Relaxed structures from a DFT study of S substituting for Si at the coincidence interface of tetragonal MoSi2(110) with N-terminated wurtzite AlN(000-1)

They can include metastable forms and reference structures, such as a clean host or a free molecule. Learned potentials proposed many of the starting structures, and made any amorphous part.

A periodic cell (Al36Mo27N36SSi53), relaxed in r2SCAN with the first 30 atoms held:
153
Lattice="9.0347 0 0 4.4959 7.8367 0 1.1527 0.6486 26.192" pbc="T T T"
N 10.333 1.207 21.511
N 4.281 1.218 21.628
N 7.326 1.229 21.636
N 5.795 3.817 21.647
N 8.833 3.816 21.558
N 11.825 3.796 21.621
N 13.349 6.432 21.631
N 7.306 6.453 21.562
N 10.301 6.428 21.676
Al 10.304 2.911 22.219
Al 7.253 8.177 22.232
Al 4.296 2.95 22.343
Al 7.338 2.995 22.297
Al 8.756 5.531 22.294
Al 5.85 5.563 22.297
Al 11.84 5.551 22.33
Al 10.307 8.196 22.339
Al 13.354 8.193 22.272
Si 12.154 7.495 24.739
Mo 9.971 0.997 24.803
Si 7.702 2.291 24.816
Si 9.954 3.616 24.793
Mo 7.682 4.904 24.838
Si 5.426 6.222 24.814
Si 9.951 6.218 24.806
Si 7.698 7.517 24.796
Si 3.211 2.314 24.908
Si 5.39 3.575 24.898
Mo 12.213 4.898 24.947
Mo 5.437 1.001 24.951
Si 7.651 4.904 0.842
Si 12.191 7.534 0.82
Si 0.881 0.983 0.876
Si 5.41 0.987 0.882
Mo 7.671 2.3 0.885
Si 5.42 3.612 0.878
Si 9.93 3.612 0.876
Si 3.138 4.91 0.877
Mo 5.403 6.218 0.884
Mo 9.924 6.221 0.912
Si 7.665 7.524 0.88
Mo 3.15 2.297 0.953
Mo 8.802 0.337 3.144
Si 2.031 1.647 3.146
Si 6.554 1.65 3.135
Si 8.781 2.944 3.135
Si 4.288 5.574 3.129
Si 8.803 5.572 3.129
Si 6.52 6.863 3.141
Si 11.034 6.864 3.13
Mo 4.288 0.34 3.17
Si 4.276 2.948 3.154
Mo 6.539 4.259 3.15
Mo 11.053 4.258 3.162
Si 0.884 0.981 5.391
Si 5.397 0.98 5.411
Mo 3.147 2.302 5.41
Mo 7.67 2.287 5.404
Si 5.427 3.613 5.41
Si 9.928 3.608 5.383
Si 3.134 4.908 5.375
Si 7.652 4.906 5.39
Mo 5.401 6.227 5.402
Mo 9.915 6.209 5.418
Si 7.671 7.529 5.425
Si 12.178 7.528 5.395
Si 2.03 1.641 7.648
Si 4.282 2.919 7.634
Si 8.761 2.948 7.637
Mo 6.524 4.249 7.624
Mo 11.047 4.257 7.649
Si 4.296 5.57 7.621
Mo 4.288 0.333 7.695
Mo 8.801 0.33 7.666
Si 6.551 1.636 7.689
Si 8.767 5.582 7.706
Si 6.527 6.854 7.692
Si 11.021 6.866 7.662
Si 9.804 3.735 9.742
Si 3.223 4.806 9.739
Si 5.481 3.579 9.805
Si 0.93 0.975 9.863
Mo 3.139 2.262 9.88
Mo 7.699 2.345 9.887
Mo 5.367 6.157 9.885
Mo 9.911 6.241 9.928
Si 12.118 7.563 9.874
Si 7.679 7.467 10.034
Si 5.385 1.058 10.149
Si 7.601 4.94 10.337
Mo 10.315 2.726 11.924
S 3.564 3.46 11.945
Mo 11.899 5.804 11.899
Mo 8.774 0.391 12.047
Si 2.328 0.384 12.238
Si 9.223 5.101 12.243
Si 10.719 8.096 12.242
Si 7.812 2.761 12.304
Si 5.451 6.066 12.305
N 7.32 2.986 13.995
N 8.849 5.538 13.968
N 5.811 5.591 13.966
N 7.308 8.168 13.975
N 10.286 8.176 13.986
N 10.347 2.944 14.116
N 11.829 5.57 14.078
N 8.816 0.36 14.201
N 4.3 2.967 14.194
Al 4.299 1.241 14.634
Al 5.789 3.837 14.627
Al 7.346 6.425 14.62
Al 1.299 1.226 14.711
Al 7.304 1.224 14.695
Al 2.804 3.836 14.702
Al 8.861 3.807 14.712
Al 4.261 6.448 14.715
Al 10.345 6.431 14.673
N 4.314 1.194 16.535
N 5.834 3.847 16.527
N 7.317 6.43 16.499
N 1.311 1.207 16.586
N 7.295 1.229 16.568
N 2.79 3.846 16.596
N 8.814 3.829 16.57
N 4.302 6.427 16.587
N 10.318 6.449 16.553
Al 4.312 2.957 17.155
Al 7.303 2.965 17.216
Al 10.337 2.957 17.199
Al 5.812 5.566 17.202
Al 8.82 5.574 17.2
Al 11.822 5.571 17.233
Al 7.315 8.17 17.184
Al 10.3 8.18 17.228
Al 13.314 8.18 17.19
N 4.31 2.951 19.064
N 7.305 2.955 19.091
N 10.328 2.958 19.066
N 5.804 5.56 19.083
N 8.819 5.572 19.072
N 11.818 5.572 19.12
N 7.311 8.171 19.052
N 10.308 8.173 19.113
N 13.305 8.173 19.071
Al 1.296 1.207 19.652
Al 4.303 1.219 19.735
Al 7.32 1.216 19.75
Al 2.801 3.816 19.726
Al 5.798 3.821 19.743
Al 8.823 3.825 19.697
Al 4.299 6.439 19.743
Al 7.31 6.44 19.703
Al 10.311 6.436 19.78

A periodic cell (Al36Mo27N36SSi53), relaxed in r2SCAN with the first 30 atoms held:
153
Lattice="9.0347 0 0 4.4959 7.8367 0 1.1527 0.6486 26.192" pbc="T T T"
N 10.333 1.207 21.511
N 4.281 1.218 21.628
N 7.326 1.229 21.636
N 5.795 3.817 21.647
N 8.833 3.816 21.558
N 11.825 3.796 21.621
N 13.349 6.432 21.631
N 7.306 6.453 21.562
N 10.301 6.428 21.676
Al 10.304 2.911 22.219
Al 7.253 8.177 22.232
Al 4.296 2.95 22.343
Al 7.338 2.995 22.297
Al 8.756 5.531 22.294
Al 5.85 5.563 22.297
Al 11.84 5.551 22.33
Al 10.307 8.196 22.339
Al 13.354 8.193 22.272
Si 12.154 7.495 24.739
Mo 9.971 0.997 24.803
Si 7.702 2.291 24.816
Si 9.954 3.616 24.793
Mo 7.682 4.904 24.838
Si 5.426 6.222 24.814
Si 9.951 6.218 24.806
Si 7.698 7.517 24.796
Si 3.211 2.314 24.908
Si 5.39 3.575 24.898
Mo 12.213 4.898 24.947
Mo 5.437 1.001 24.951
Si 7.649 4.902 0.839
Si 12.187 7.532 0.816
Si 0.879 0.982 0.873
Si 5.409 0.986 0.876
Mo 3.147 2.295 0.944
Mo 7.669 2.298 0.875
Si 5.416 3.609 0.874
Si 9.925 3.609 0.873
Si 3.134 4.907 0.872
Mo 5.399 6.216 0.872
Mo 9.921 6.219 0.902
Si 7.661 7.522 0.873
Mo 4.283 0.336 3.146
Mo 8.796 0.334 3.13
Si 2.024 1.644 3.138
Si 6.552 1.648 3.124
Si 4.271 2.945 3.147
Si 8.775 2.94 3.133
Mo 6.532 4.255 3.132
Mo 11.046 4.253 3.142
Si 4.274 5.566 3.11
Si 8.797 5.567 3.119
Si 6.511 6.857 3.123
Si 11.031 6.861 3.123
Si 0.869 0.981 5.381
Si 5.411 0.985 5.371
Mo 3.141 2.306 5.391
Mo 7.662 2.285 5.388
Si 5.413 3.601 5.402
Si 9.922 3.602 5.373
Si 3.126 4.903 5.367
Si 7.641 4.89 5.376
Mo 5.376 6.211 5.356
Mo 9.914 6.197 5.387
Si 7.661 7.524 5.369
Si 12.165 7.526 5.403
Mo 4.245 0.315 7.546
Si 6.454 6.832 7.518
Si 2.026 1.65 7.63
Si 8.759 2.938 7.631
Mo 11.049 4.245 7.633
Mo 6.522 4.258 7.616
Si 4.255 5.554 7.635
Si 8.768 5.56 7.645
Mo 8.799 0.336 7.659
Si 4.302 2.89 7.67
Si 10.994 6.898 7.679
Si 6.514 1.627 7.777
Si 7.54 7.415 9.537
Si 9.804 3.767 9.747
Si 3.188 4.756 9.772
Si 0.94 0.998 9.902
Mo 3.285 2.174 9.945
Mo 7.729 2.373 9.9
Si 5.479 3.504 9.885
Mo 5.348 6.185 9.856
Mo 9.756 6.27 9.881
Si 12.038 7.564 9.893
Si 7.555 4.935 10.058
S 4.424 0.397 11.319
Mo 10.348 2.812 11.94
Mo 11.872 5.738 11.965
Mo 8.817 0.355 12.051
Si 3.742 3.411 12.211
Si 7.864 2.669 12.328
Si 9.438 5.162 12.252
Si 5.334 5.905 12.288
Si 2.305 0.574 12.365
Si 10.877 7.941 12.432
N 4.303 2.973 13.913
N 7.338 2.97 14.011
N 5.834 5.582 13.972
N 8.86 5.571 13.957
N 2.808 0.364 14.054
N 5.856 0.359 14.108
N 8.856 0.358 14.227
N 10.351 2.951 14.174
N 11.851 5.572 14.181
Al 4.329 1.252 14.632
Al 5.81 3.833 14.592
Al 7.353 6.432 14.617
Al 2.797 3.843 14.714
Al 8.861 3.837 14.696
Al 10.354 6.427 14.721
Al 4.3 6.453 14.735
Al 1.296 1.245 14.782
Al 7.366 1.235 14.76
N 4.33 1.233 16.518
N 5.818 3.831 16.488
N 7.328 6.436 16.503
N 1.318 1.217 16.634
N 7.324 1.236 16.614
N 2.826 3.833 16.593
N 8.819 3.846 16.568
N 4.32 6.435 16.609
N 10.324 6.453 16.592
Al 4.324 2.963 17.206
Al 7.312 2.977 17.217
Al 10.343 2.973 17.205
Al 5.824 5.563 17.195
Al 8.824 5.581 17.216
Al 11.839 5.573 17.236
Al 7.332 8.178 17.185
Al 10.313 8.192 17.235
Al 13.331 8.178 17.23
N 4.318 2.955 19.085
N 7.308 2.964 19.09
N 10.334 2.968 19.068
N 5.813 5.557 19.077
N 8.823 5.575 19.082
N 11.825 5.571 19.12
N 7.325 8.175 19.051
N 10.312 8.18 19.116
N 13.314 8.174 19.096
Al 1.307 1.214 19.655
Al 4.31 1.218 19.748
Al 2.804 3.822 19.738
Al 8.827 3.83 19.703
Al 4.307 6.436 19.749
Al 7.315 6.443 19.706
Al 7.325 1.222 19.754
Al 5.808 3.827 19.757
Al 10.318 6.439 19.782

A slab (Al36Mo27N36SSi53, net moment 6.1 μB), relaxed in r2SCAN with the first 30 atoms held:
153
Lattice="9.0347 0 0 4.4959 7.8367 0 0 0 37.78" pbc="T T F"
N 1.298 1.207 13.974
N 8.833 3.816 14.021
N 7.306 6.453 14.024
N 4.281 1.218 14.091
N 7.326 1.229 14.098
N 2.79 3.796 14.084
N 5.795 3.817 14.109
N 4.314 6.432 14.093
N 10.301 6.428 14.138
Al 2.757 0.34 14.695
Al 8.858 0.356 14.735
Al 10.304 2.911 14.682
Al 5.811 0.359 14.801
Al 4.296 2.95 14.805
Al 7.338 2.995 14.759
Al 8.756 5.531 14.757
Al 5.85 5.563 14.759
Al 11.84 5.551 14.793
Si 12.154 7.495 17.202
Mo 0.936 0.997 17.265
Si 7.702 2.291 17.278
Si 9.954 3.616 17.256
Mo 7.682 4.904 17.3
Si 5.426 6.222 17.276
Si 9.951 6.218 17.268
Si 7.698 7.517 17.259
Mo 5.437 1.001 17.413
Si 3.211 2.314 17.371
Si 5.39 3.575 17.36
Mo 3.178 4.898 17.41
N 5.815 0.337 6.5
N 10.325 2.952 6.505
N 5.798 5.563 6.502
N 4.301 2.95 6.748
N 7.311 2.95 6.75
N 11.822 5.565 6.749
N 2.804 0.339 6.754
N 8.823 0.337 6.755
N 8.813 5.565 6.752
Al 4.383 1.169 7.102
Al 7.246 1.169 7.107
Al 1.295 1.293 7.095
Al 2.726 3.784 7.099
Al 8.888 3.782 7.097
Al 5.806 3.906 7.101
Al 4.364 6.392 7.106
Al 7.233 6.392 7.099
Al 10.318 6.519 7.108
N 1.294 1.206 9.038
N 4.314 1.214 9.042
N 7.317 1.212 9.047
N 2.803 3.83 9.04
N 5.806 3.82 9.04
N 8.812 3.826 9.038
N 4.29 6.432 9.046
N 7.308 6.433 9.039
N 10.322 6.437 9.048
Al 2.809 0.339 9.621
Al 8.819 0.335 9.634
Al 4.303 2.952 9.643
Al 7.31 2.951 9.641
Al 10.327 2.956 9.615
Al 5.799 5.561 9.637
Al 8.817 5.566 9.637
Al 5.815 0.338 9.658
Al 11.822 5.565 9.658
N 2.812 0.34 11.526
N 8.813 0.332 11.546
N 10.33 2.957 11.522
N 8.819 5.568 11.546
N 5.814 0.336 11.581
N 4.303 2.951 11.559
N 7.306 2.951 11.557
N 5.797 5.557 11.554
N 11.819 5.565 11.582
Al 1.296 1.209 12.087
Al 8.822 3.824 12.129
Al 7.309 6.438 12.132
Al 4.303 1.213 12.172
Al 7.32 1.215 12.182
Al 2.796 3.818 12.166
Al 5.803 3.821 12.177
Al 4.298 6.434 12.18
Al 10.311 6.432 12.21
Si 4.324 0.341 19.537
Si 8.851 0.348 19.477
Si 2.034 1.633 19.53
Si 6.561 1.637 19.537
Mo 8.826 2.95 19.547
Si 6.576 4.264 19.534
Si 11.088 4.262 19.536
Si 4.291 5.557 19.535
Si 8.802 5.553 19.5
Mo 6.556 6.869 19.547
Mo 4.305 2.948 19.616
Mo 11.077 6.87 19.57
Mo 0.922 0.989 21.814
Mo 5.443 0.99 21.833
Si 3.189 2.302 21.811
Si 7.711 2.303 21.796
Si 5.431 3.601 21.814
Si 9.938 3.598 21.798
Mo 3.174 4.91 21.831
Mo 7.694 4.911 21.822
Si 5.441 6.224 21.799
Si 9.958 6.222 21.797
Si 7.671 7.51 21.8
Si 12.186 7.512 21.788
Si 8.835 0.337 24.045
Si 2.038 1.633 24.048
Si 4.327 0.339 24.063
Si 6.559 1.635 24.067
Mo 8.826 2.946 24.084
Mo 4.311 2.959 24.085
Si 6.58 4.267 24.075
Si 11.093 4.267 24.056
Si 4.294 5.56 24.07
Si 8.803 5.555 24.08
Mo 6.553 6.871 24.088
Mo 11.073 6.86 24.091
Mo 0.902 0.99 26.321
Mo 5.444 0.994 26.322
Si 3.221 2.314 26.272
Si 7.694 2.311 26.334
Si 9.946 3.608 26.312
Si 12.185 7.515 26.345
Si 5.434 3.598 26.369
Mo 3.187 4.911 26.359
Mo 7.692 4.908 26.365
Si 5.449 6.211 26.361
Si 9.959 6.219 26.367
Si 7.68 7.504 26.356
Si 2.111 1.605 28.303
Si 4.385 0.292 28.618
Si 8.756 0.432 28.569
Si 6.52 1.624 28.589
Mo 4.286 2.877 28.614
Mo 8.855 2.986 28.592
Si 11.076 4.276 28.563
Si 4.335 5.505 28.616
Si 8.802 5.598 28.622
Mo 6.57 6.863 28.617
Mo 11.074 6.886 28.613
Si 6.614 4.2 28.718
Mo 2.167 1.65 30.609
Mo 3.213 4.57 30.692
Mo 4.402 7.106 30.667
Si 8.658 1.7 30.782
Si 9.878 3.854 30.764
Si 5.976 5.107 30.838
S 4.325 2.5 31.122
Si 10.899 6.645 31.125
Si 6.988 7.149 31.184

A slab (Al36Mo27N36SSi53, net moment 6.1 μB), relaxed in r2SCAN with the first 30 atoms held:
153
Lattice="9.0347 0 0 4.4959 7.8367 0 0 0 37.78" pbc="T T F"
N 1.298 1.207 13.974
N 8.833 3.816 14.021
N 7.306 6.453 14.024
N 4.281 1.218 14.091
N 7.326 1.229 14.098
N 2.79 3.796 14.084
N 5.795 3.817 14.109
N 4.314 6.432 14.093
N 10.301 6.428 14.138
Al 2.757 0.34 14.695
Al 8.858 0.356 14.735
Al 10.304 2.911 14.682
Al 5.811 0.359 14.801
Al 4.296 2.95 14.805
Al 7.338 2.995 14.759
Al 8.756 5.531 14.757
Al 5.85 5.563 14.759
Al 11.84 5.551 14.793
Si 12.154 7.495 17.202
Mo 0.936 0.997 17.265
Si 7.702 2.291 17.278
Si 9.954 3.616 17.256
Mo 7.682 4.904 17.3
Si 5.426 6.222 17.276
Si 9.951 6.218 17.268
Si 7.698 7.517 17.259
Mo 5.437 1.001 17.413
Si 3.211 2.314 17.371
Si 5.39 3.575 17.36
Mo 3.178 4.898 17.41
N 5.815 0.337 6.5
N 10.325 2.952 6.506
N 5.798 5.564 6.502
N 4.301 2.95 6.749
N 7.311 2.95 6.749
N 11.822 5.565 6.748
N 2.804 0.339 6.753
N 8.823 0.337 6.755
N 8.813 5.565 6.752
Al 4.383 1.169 7.102
Al 7.246 1.169 7.107
Al 1.295 1.292 7.095
Al 2.726 3.784 7.1
Al 8.888 3.782 7.097
Al 5.806 3.906 7.101
Al 4.364 6.392 7.106
Al 7.234 6.393 7.099
Al 10.319 6.519 7.108
N 1.294 1.206 9.038
N 4.314 1.214 9.042
N 7.317 1.212 9.047
N 2.803 3.83 9.041
N 5.807 3.82 9.04
N 8.812 3.826 9.039
N 4.29 6.432 9.046
N 7.308 6.433 9.039
N 10.322 6.437 9.048
Al 2.809 0.339 9.621
Al 8.819 0.335 9.634
Al 4.304 2.952 9.643
Al 7.31 2.951 9.641
Al 10.327 2.956 9.615
Al 5.799 5.561 9.637
Al 8.817 5.567 9.637
Al 5.815 0.338 9.658
Al 11.822 5.565 9.658
N 2.812 0.34 11.526
N 8.813 0.332 11.546
N 10.33 2.957 11.522
N 8.819 5.568 11.546
N 5.814 0.336 11.581
N 4.303 2.951 11.559
N 7.306 2.951 11.557
N 5.797 5.557 11.554
N 11.819 5.565 11.582
Al 1.296 1.209 12.087
Al 8.822 3.825 12.129
Al 7.309 6.438 12.132
Al 4.303 1.213 12.172
Al 7.32 1.215 12.183
Al 2.796 3.818 12.166
Al 5.803 3.821 12.177
Al 4.298 6.434 12.18
Al 10.311 6.432 12.21
Si 4.323 0.34 19.538
Si 8.851 0.348 19.479
Si 2.035 1.633 19.532
Si 6.562 1.638 19.538
Mo 8.826 2.95 19.543
Si 6.575 4.263 19.535
Si 11.087 4.262 19.536
Si 4.292 5.558 19.537
Si 8.803 5.553 19.501
Mo 6.556 6.869 19.544
Mo 4.304 2.948 19.614
Mo 11.077 6.871 19.568
Mo 0.923 0.99 21.809
Mo 5.443 0.99 21.831
Si 3.186 2.3 21.811
Si 7.712 2.303 21.796
Si 5.43 3.6 21.816
Si 9.94 3.597 21.8
Mo 3.174 4.911 21.83
Mo 7.695 4.91 21.815
Si 5.442 6.225 21.801
Si 9.959 6.223 21.793
Si 7.671 7.512 21.805
Si 12.19 7.515 21.79
Si 4.326 0.343 24.077
Si 8.841 0.339 24.061
Si 2.039 1.633 24.06
Si 6.56 1.636 24.062
Mo 8.83 2.944 24.077
Mo 4.307 2.955 24.077
Si 6.583 4.269 24.073
Si 11.091 4.262 24.064
Si 4.292 5.559 24.073
Si 8.808 5.559 24.064
Mo 6.553 6.873 24.081
Mo 11.073 6.864 24.082
Mo 0.919 0.976 26.342
Mo 5.441 0.99 26.335
Si 3.187 2.295 26.308
Si 7.697 2.297 26.33
Si 5.445 3.602 26.301
Si 9.935 3.593 26.335
Mo 7.691 4.913 26.325
Si 9.947 6.216 26.345
Si 12.19 7.515 26.325
Mo 3.185 4.905 26.358
Si 5.449 6.22 26.374
Si 7.671 7.51 26.368
Si 2.028 1.673 28.532
Mo 4.272 2.931 28.53
Mo 8.828 2.966 28.539
Mo 11.086 6.897 28.534
Si 4.393 0.224 28.602
Si 8.834 0.393 28.587
Si 6.624 4.257 28.567
Si 11.024 4.319 28.577
Si 4.386 5.413 28.596
Si 6.499 1.754 28.651
Si 8.795 5.542 28.741
Mo 6.568 6.829 28.656
Si 3.526 1.237 30.526
Mo 3.954 6.663 30.602
Mo 1.049 1.184 30.747
Si 7.54 1.192 30.672
Mo 3.328 3.755 30.71
Si 10.7 5.786 30.784
Si 9.737 3.646 30.864
Si 6.462 6.63 31.162
S 5.027 4.989 31.967

A slab (Al36Mo27N36SSi53, net moment 6.1 μB), relaxed in r2SCAN with the first 30 atoms held:
153
Lattice="9.0347 0 0 4.4959 7.8367 0 0 0 37.78" pbc="T T F"
N 1.298 1.207 13.974
N 8.833 3.816 14.021
N 7.306 6.453 14.024
N 4.281 1.218 14.091
N 7.326 1.229 14.098
N 2.79 3.796 14.084
N 5.795 3.817 14.109
N 4.314 6.432 14.093
N 10.301 6.428 14.138
Al 2.757 0.34 14.695
Al 8.858 0.356 14.735
Al 10.304 2.911 14.682
Al 5.811 0.359 14.801
Al 4.296 2.95 14.805
Al 7.338 2.995 14.759
Al 8.756 5.531 14.757
Al 5.85 5.563 14.759
Al 11.84 5.551 14.793
Si 12.154 7.495 17.202
Mo 0.936 0.997 17.265
Si 7.702 2.291 17.278
Si 9.954 3.616 17.256
Mo 7.682 4.904 17.3
Si 5.426 6.222 17.276
Si 9.951 6.218 17.268
Si 7.698 7.517 17.259
Mo 5.437 1.001 17.413
Si 3.211 2.314 17.371
Si 5.39 3.575 17.36
Mo 3.178 4.898 17.41
N 5.815 0.337 6.499
N 10.325 2.952 6.506
N 5.798 5.563 6.502
N 4.301 2.95 6.749
N 11.822 5.565 6.749
N 2.804 0.339 6.754
N 8.824 0.337 6.755
N 7.311 2.95 6.75
N 8.813 5.565 6.752
Al 4.383 1.169 7.102
Al 7.246 1.169 7.107
Al 1.295 1.293 7.096
Al 2.726 3.784 7.1
Al 8.888 3.782 7.097
Al 5.806 3.906 7.101
Al 4.364 6.392 7.105
Al 7.233 6.392 7.099
Al 10.318 6.52 7.108
N 1.294 1.206 9.039
N 4.314 1.214 9.042
N 7.317 1.212 9.046
N 2.803 3.83 9.041
N 5.807 3.82 9.04
N 8.812 3.826 9.039
N 4.29 6.432 9.046
N 7.308 6.433 9.039
N 10.322 6.437 9.047
Al 2.809 0.339 9.621
Al 8.819 0.335 9.634
Al 4.304 2.952 9.643
Al 7.31 2.951 9.641
Al 10.327 2.956 9.615
Al 5.799 5.561 9.638
Al 8.817 5.567 9.637
Al 5.815 0.338 9.658
Al 11.822 5.565 9.658
N 2.812 0.34 11.526
N 8.813 0.332 11.546
N 10.33 2.957 11.522
N 8.819 5.568 11.546
N 5.814 0.336 11.581
N 4.303 2.951 11.559
N 7.306 2.951 11.557
N 5.797 5.557 11.554
N 11.819 5.565 11.582
Al 1.296 1.209 12.087
Al 8.822 3.825 12.13
Al 7.309 6.439 12.132
Al 4.303 1.213 12.171
Al 7.32 1.215 12.183
Al 2.796 3.818 12.166
Al 5.803 3.821 12.177
Al 4.298 6.434 12.18
Al 10.311 6.432 12.21
Si 4.322 0.34 19.538
Si 8.852 0.348 19.479
Si 2.035 1.633 19.534
Si 6.562 1.638 19.539
Mo 8.826 2.95 19.543
Si 6.575 4.263 19.535
Si 11.088 4.262 19.536
Si 4.292 5.558 19.537
Si 8.802 5.553 19.502
Mo 6.556 6.869 19.543
Mo 4.305 2.948 19.615
Mo 11.078 6.871 19.568
Mo 0.924 0.991 21.811
Mo 5.443 0.989 21.829
Si 3.186 2.3 21.814
Si 7.712 2.303 21.796
Si 5.43 3.601 21.818
Si 9.941 3.599 21.796
Mo 3.174 4.912 21.826
Mo 7.695 4.91 21.816
Si 5.441 6.225 21.8
Si 9.958 6.223 21.794
Si 7.671 7.513 21.805
Si 12.191 7.516 21.793
Si 4.325 0.344 24.086
Si 8.843 0.339 24.067
Si 2.04 1.635 24.065
Si 6.557 1.635 24.052
Mo 8.83 2.945 24.077
Mo 4.304 2.962 24.076
Si 6.579 4.269 24.077
Si 11.093 4.263 24.062
Si 4.292 5.559 24.07
Si 8.809 5.558 24.063
Mo 6.55 6.872 24.079
Mo 11.078 6.858 24.079
Mo 5.41 0.982 26.286
Si 3.201 2.299 26.323
Si 7.695 2.3 26.29
Si 5.461 3.579 26.323
Si 9.934 3.594 26.336
Mo 7.688 4.91 26.329
Si 9.943 6.219 26.346
Si 12.185 7.537 26.331
Mo 0.924 0.982 26.359
Mo 3.194 4.895 26.363
Si 5.45 6.214 26.363
Si 7.664 7.51 26.356
Mo 8.831 2.956 28.515
Mo 11.052 6.943 28.491
Si 4.333 0.226 28.57
Si 8.914 0.363 28.634
Si 2.072 1.704 28.564
Mo 4.375 2.913 28.587
Si 6.674 4.295 28.608
Si 11.008 4.331 28.556
Si 4.314 5.463 28.568
Mo 6.561 6.852 28.643
Si 8.825 5.578 28.743
S 6.61 1.664 29.038
Si 3.648 1.226 30.624
Mo 4.073 6.707 30.635
Mo 3.262 3.731 30.652
Mo 1.165 1.325 30.809
Si 9.702 3.745 30.787
Si 5.664 4.731 30.761
Si 10.815 5.858 30.764
Si 7.782 1.21 30.955
Si 6.612 6.878 31.23

A slab (Al36Mo27N36SSi53, net moment 6.1 μB), relaxed in r2SCAN with the first 30 atoms held:
153
Lattice="9.0347 0 0 4.4959 7.8367 0 0 0 37.78" pbc="T T F"
N 1.298 1.207 13.974
N 8.833 3.816 14.021
N 7.306 6.453 14.024
N 4.281 1.218 14.091
N 7.326 1.229 14.098
N 2.79 3.796 14.084
N 5.795 3.817 14.109
N 4.314 6.432 14.093
N 10.301 6.428 14.138
Al 2.757 0.34 14.695
Al 8.858 0.356 14.735
Al 10.304 2.911 14.682
Al 5.811 0.359 14.801
Al 4.296 2.95 14.805
Al 7.338 2.995 14.759
Al 8.756 5.531 14.757
Al 5.85 5.563 14.759
Al 11.84 5.551 14.793
Si 12.154 7.495 17.202
Mo 0.936 0.997 17.265
Si 7.702 2.291 17.278
Si 9.954 3.616 17.256
Mo 7.682 4.904 17.3
Si 5.426 6.222 17.276
Si 9.951 6.218 17.268
Si 7.698 7.517 17.259
Mo 5.437 1.001 17.413
Si 3.211 2.314 17.371
Si 5.39 3.575 17.36
Mo 3.178 4.898 17.41
N 5.815 0.337 6.5
N 10.325 2.952 6.505
N 5.798 5.563 6.503
N 4.301 2.95 6.748
N 11.822 5.565 6.749
N 2.804 0.339 6.754
N 8.823 0.337 6.755
N 7.311 2.95 6.75
N 8.813 5.564 6.752
Al 4.383 1.169 7.102
Al 7.246 1.169 7.107
Al 1.295 1.292 7.096
Al 2.726 3.784 7.1
Al 8.888 3.782 7.097
Al 5.806 3.905 7.101
Al 4.364 6.392 7.105
Al 7.234 6.392 7.099
Al 10.318 6.519 7.108
N 1.294 1.206 9.039
N 4.314 1.214 9.042
N 7.317 1.212 9.047
N 2.803 3.83 9.041
N 5.807 3.82 9.04
N 8.812 3.826 9.039
N 4.29 6.432 9.046
N 7.308 6.433 9.039
N 10.322 6.437 9.048
Al 2.809 0.339 9.621
Al 8.819 0.335 9.634
Al 4.303 2.952 9.643
Al 7.31 2.951 9.641
Al 10.327 2.956 9.615
Al 5.799 5.561 9.637
Al 8.817 5.567 9.637
Al 5.815 0.338 9.658
Al 11.822 5.565 9.658
N 2.812 0.34 11.526
N 8.813 0.332 11.546
N 10.33 2.957 11.522
N 8.819 5.568 11.546
N 5.814 0.336 11.581
N 4.303 2.951 11.559
N 7.306 2.951 11.557
N 5.797 5.557 11.554
N 11.819 5.565 11.582
Al 1.296 1.209 12.087
Al 8.822 3.825 12.13
Al 7.309 6.438 12.132
Al 4.303 1.213 12.171
Al 7.32 1.215 12.183
Al 2.796 3.818 12.166
Al 5.803 3.821 12.177
Al 4.298 6.434 12.18
Al 10.311 6.432 12.21
Si 4.323 0.34 19.538
Si 8.851 0.348 19.479
Si 2.035 1.633 19.532
Si 6.562 1.638 19.538
Mo 8.826 2.95 19.543
Si 6.575 4.263 19.535
Si 11.088 4.262 19.536
Si 4.292 5.558 19.536
Si 8.802 5.553 19.501
Mo 6.556 6.869 19.544
Mo 4.305 2.948 19.615
Mo 11.077 6.871 19.568
Mo 0.923 0.99 21.811
Mo 5.443 0.989 21.83
Si 3.186 2.3 21.812
Si 7.712 2.303 21.795
Si 5.43 3.6 21.816
Si 9.94 3.598 21.797
Mo 3.175 4.912 21.828
Mo 7.694 4.91 21.817
Si 5.443 6.225 21.802
Si 9.958 6.222 21.795
Si 7.67 7.511 21.804
Si 12.189 7.514 21.79
Si 4.322 0.34 24.07
Si 8.843 0.34 24.056
Si 2.038 1.631 24.064
Si 6.559 1.636 24.063
Mo 8.83 2.948 24.076
Mo 4.307 2.956 24.078
Si 6.584 4.271 24.074
Si 11.092 4.265 24.058
Si 4.294 5.56 24.071
Si 8.806 5.559 24.072
Mo 6.554 6.871 24.085
Mo 11.073 6.864 24.081
Mo 0.921 0.972 26.344
Mo 5.438 0.995 26.321
Si 3.191 2.295 26.299
Si 7.702 2.305 26.316
Si 5.446 3.606 26.312
Si 9.94 3.6 26.323
Mo 7.685 4.923 26.347
Si 12.201 7.518 26.32
Mo 3.19 4.903 26.351
Si 5.453 6.223 26.374
Si 9.944 6.219 26.351
Si 7.668 7.508 26.395
Si 2.056 1.657 28.494
Si 6.551 1.658 28.546
Mo 4.293 2.924 28.547
Mo 8.869 2.974 28.506
Mo 11.081 6.914 28.508
Si 8.759 0.474 28.648
Si 6.65 4.176 28.649
Si 11.034 4.309 28.578
Si 4.325 5.467 28.571
Si 4.417 0.287 28.663
Si 8.815 5.578 28.718
Mo 6.529 6.859 28.713
Si 3.496 1.241 30.67
Mo 3.315 3.758 30.676
Si 10.858 5.828 30.747
Mo 4.095 6.864 30.654
Mo 0.941 1.335 30.777
Si 9.704 3.799 30.798
Si 5.704 4.97 30.774
Si 6.812 7.016 31.298
S 8.272 0.707 32.236
